Relaxed surfaces of PAuBa2 (I41/amd)

Miller indices refer to the conventional cell with roughly a = 6.5 Å, c = 13.4 Å. A slab's termination, or an adsorbate's site, needn't be the most stable one. Unless it was free, the lattice is the bulk crystal's, which may come from another functional.

A (100) slab (8 Au, 16 Ba and 8 P atoms), relaxed in r2SCAN+rVV10:
32
Lattice="6.5886 0 0 0 13.2452 0 0 0 25.6828" pbc="T T F"
Ba 3.294 0.252 7.751
Ba 0 3.059 7.751
Au 0 6.685 7.823
Au 3.294 9.871 7.823
P 3.294 3.338 8.047
P 0 13.219 8.047
Ba 3.294 6.376 8.1
Ba 0 10.181 8.1
Au 0 3.32 11.123
Au 3.294 13.236 11.123
Ba 3.294 3.462 11.232
P 3.294 6.632 11.181
Ba 0 6.789 11.168
Ba 3.294 9.767 11.168
P 0 9.924 11.181
Ba 0 13.094 11.232
P 0 0.01 14.502
Ba 3.294 0.167 14.515
Ba 0 3.145 14.515
P 3.294 3.302 14.502
Ba 3.294 6.472 14.451
Ba 0 10.085 14.451
Au 0 6.614 14.56
Au 3.294 9.943 14.56
Ba 3.294 3.558 17.583
P 3.294 6.596 17.636
P 0 9.96 17.636
Ba 0 12.999 17.583
Au 3.294 0.062 17.859
Au 0 3.249 17.859
Ba 0 6.874 17.932
Ba 3.294 9.682 17.932

A (101) slab (6 Au, 12 Ba and 6 P atoms), relaxed in r2SCAN+rVV10:
24
Lattice="6.5886 0 0 -3.2943 7.3967 0 0 0 32.0223" pbc="T T F"
Au 0 1.706 7.804
Ba 3.294 1.79 8.232
Ba 0 4.661 9.465
P 3.294 4.42 9.609
Ba 3.294 7.327 10.625
P 3.294 0.094 10.805
Au 0 2.998 12.326
Ba 3.294 2.839 12.372
Au 3.294 6.025 13.733
Ba 0 6.149 13.857
P 3.294 1.501 15.347
Ba 0 1.676 15.391
Ba 3.294 4.344 16.632
P 0 4.52 16.675
Ba 0 7.268 18.165
Au 3.294 7.392 18.289
Au 3.294 3.023 19.696
Ba 0 3.182 19.651
P 0 5.927 21.218
Ba 3.294 6.09 21.397
P 0 1.601 22.413
Ba 3.294 1.36 22.558
Ba 0 4.231 23.791
Au 3.294 4.314 24.219

A (001) slab (4 Au, 8 Ba and 4 P atoms), relaxed in r2SCAN+rVV10:
16
Lattice="6.5886 0 0 0 6.5886 0 0 0 26.1267" pbc="T T F"
Ba 0 0 7.961
P 0 3.294 8.088
Au 3.294 0 8.265
Ba 3.294 3.294 8.258
Ba 0 3.294 11.169
Au 0 0 11.351
P 3.294 3.294 11.38
Ba 3.294 0 11.645
Ba 3.294 3.294 14.482
P 3.294 0 14.747
Au 0 3.294 14.776
Ba 0 0 14.958
Ba 3.294 0 17.869
Au 3.294 3.294 17.862
P 0 0 18.039
Ba 0 3.294 18.165
